Relaxed surfaces of PtMg (P4/mmm)

Miller indices refer to the conventional cell with roughly a = 3.0 Å, c = 3.4 Å. A slab's termination, or an adsorbate's site, needn't be the most stable one. Unless it was free, the lattice is the bulk crystal's, which may come from another functional.

A (101) slab (4 Mg and 4 Pt atoms), relaxed in RPBE:
8
Lattice="3.0247 0 0 0 4.679 0 0 0 21.2433" pbc="T T F"
Mg 1.512 2.826 7.055
Pt 0 0.487 7.282
Pt 0 2.873 9.409
Mg 1.512 0.541 9.515
Mg 1.512 2.951 11.728
Pt 0 0.62 11.834
Pt 0 3.006 13.961
Mg 1.512 0.666 14.188

A (101) slab with CO added as an adsorbate (1 C, 8 Mg, 1 O and 8 Pt atoms), relaxed in RPBE with the first 8 atoms held:
18
Lattice="3.0247 4.679 0 -3.0247 4.679 0 0 0 21.2433" pbc="T T F"
Mg -1.512 2.826 5.805
Mg 1.512 2.826 5.805
Pt 0 0.487 6.032
Pt 0 5.166 6.032
Pt 0 2.873 8.159
Pt 0 7.552 8.159
Mg -1.512 5.22 8.265
Mg 1.512 5.22 8.265
Mg -1.519 3.12 10.465
Mg 1.518 3.12 10.466
Pt 0 0.836 10.573
Pt 0 5.435 10.592
Pt 0 8.122 12.682
Pt 0 3.493 12.917
Mg -1.508 5.796 12.868
Mg 1.508 5.795 12.868
C 0.005 3.329 14.796
O 0.01 3.236 15.956

A (101) slab with CO added as an adsorbate (1 C, 8 Mg, 1 O and 8 Pt atoms), relaxed in RPBE with the first 8 atoms held:
18
Lattice="3.0247 4.679 0 -3.0247 4.679 0 0 0 21.2433" pbc="T T F"
Mg -1.512 2.826 5.805
Mg 1.512 2.826 5.805
Pt 0 0.487 6.032
Pt 0 5.166 6.032
Pt 0 2.873 8.159
Pt 0 7.552 8.159
Mg -1.512 5.22 8.265
Mg 1.512 5.22 8.265
Mg -1.512 2.981 10.457
Mg 1.512 2.982 10.465
Pt -0.001 0.65 10.596
Pt 0.001 5.329 10.596
Pt -0.101 3.056 12.838
Pt 0.101 7.736 12.839
Mg 1.512 5.25 12.894
Mg -1.512 5.532 12.9
C -1.512 3.016 14.344
O -1.512 3.008 15.531

A (101) slab (8 Mg and 8 Pt atoms), relaxed in RPBE with the first 8 atoms held:
16
Lattice="3.0247 4.679 0 -3.0247 4.679 0 0 0 21.2433" pbc="T T F"
Mg -1.512 2.826 5.805
Mg 1.512 2.826 5.805
Pt 0 0.487 6.032
Pt 0 5.166 6.032
Pt 0 2.873 8.159
Pt 0 7.552 8.159
Mg -1.512 5.22 8.265
Mg 1.512 5.22 8.265
Mg -1.513 2.94 10.491
Mg 1.512 2.941 10.491
Pt 0 0.607 10.583
Pt 0 5.286 10.583
Pt 0 2.978 12.725
Pt 0 7.657 12.724
Mg -1.512 5.318 12.938
Mg 1.512 5.318 12.938
